Relaxed crystal structures

Sr4FeRh2O9 (P321), relaxed in r2SCAN:
{"group": "P321", "cell": {"a": 9.652, "c": 7.97}, "sites": [["Sr", "3e", 0.3647, 0, 0], ["Sr", "3f", 0.3255, 0, 0.5], ["Sr", "6g", 0.0277, 0.6959, 0.7551], ["Fe", "1a", 0, 0, 0], ["Fe", "2d", "1/3", "2/3", 0.2328], ["Rh", "2c", 0, 0, 0.3385], ["Rh", "2d", "1/3", "2/3", 0.5711], ["Rh", "2d", "1/3", "2/3", 0.8947], ["O", "3f", 0.8365, 0, 0.5], ["O", "6g", 0.0061, 0.1615, 0.1775], ["O", "6g", 0.1562, 0.5102, 0.7344], ["O", "6g", 0.1818, 0.6838, 0.0537], ["O", "6g", 0.1913, 0.6894, 0.4098]]}

SrCoGe2O6 (C2/c), relaxed in r2SCAN:
{"group": "C2/c", "cell": {"a": 10.258, "b": 9.245, "c": 5.492, "beta": 105.53}, "sites": [["Sr", "4e", 0, 0.1949, 0.25], ["Co", "4e", 0, 0.5921, 0.25], ["Ge", "8f", 0.2191, 0.0964, 0.79], ["O", "8f", 0.1067, 0.4166, 0.1317], ["O", "8f", 0.1449, 0.0199, 0.021], ["O", "8f", 0.1445, 0.2608, 0.6909]]}

SrBiFeTiO6 (R3), relaxed in r2SCAN:
{"group": "R3", "cell": {"a": 5.585, "c": 13.736}, "sites": [["Sr", "3a", 0, 0, 0], ["Bi", "3a", 0, 0, 0.4755], ["Fe", "3a", 0, 0, 0.7569], ["Ti", "3a", 0, 0, 0.2493], ["O", "9b", 0.0201, 0.5567, 0.0228], ["O", "9b", 0.1142, 0.3376, 0.85]]}

Sr2CoTeO6 (P21/c), relaxed in r2SCAN:
{"group": "P2_1/c", "cell": {"a": 5.655, "b": 5.616, "c": 9.709, "beta": 125.49}, "sites": [["Sr", "4e", 0.253, 0.0157, 0.7501], ["Co", "2a", 0, 0, 0], ["Te", "2d", 0.5, 0, 0.5], ["O", "4e", 0.2034, 0.004, 0.2592], ["O", "4e", 0.2721, 0.723, 0.0288], ["O", "4e", 0.3087, 0.2407, 0.0288]]}
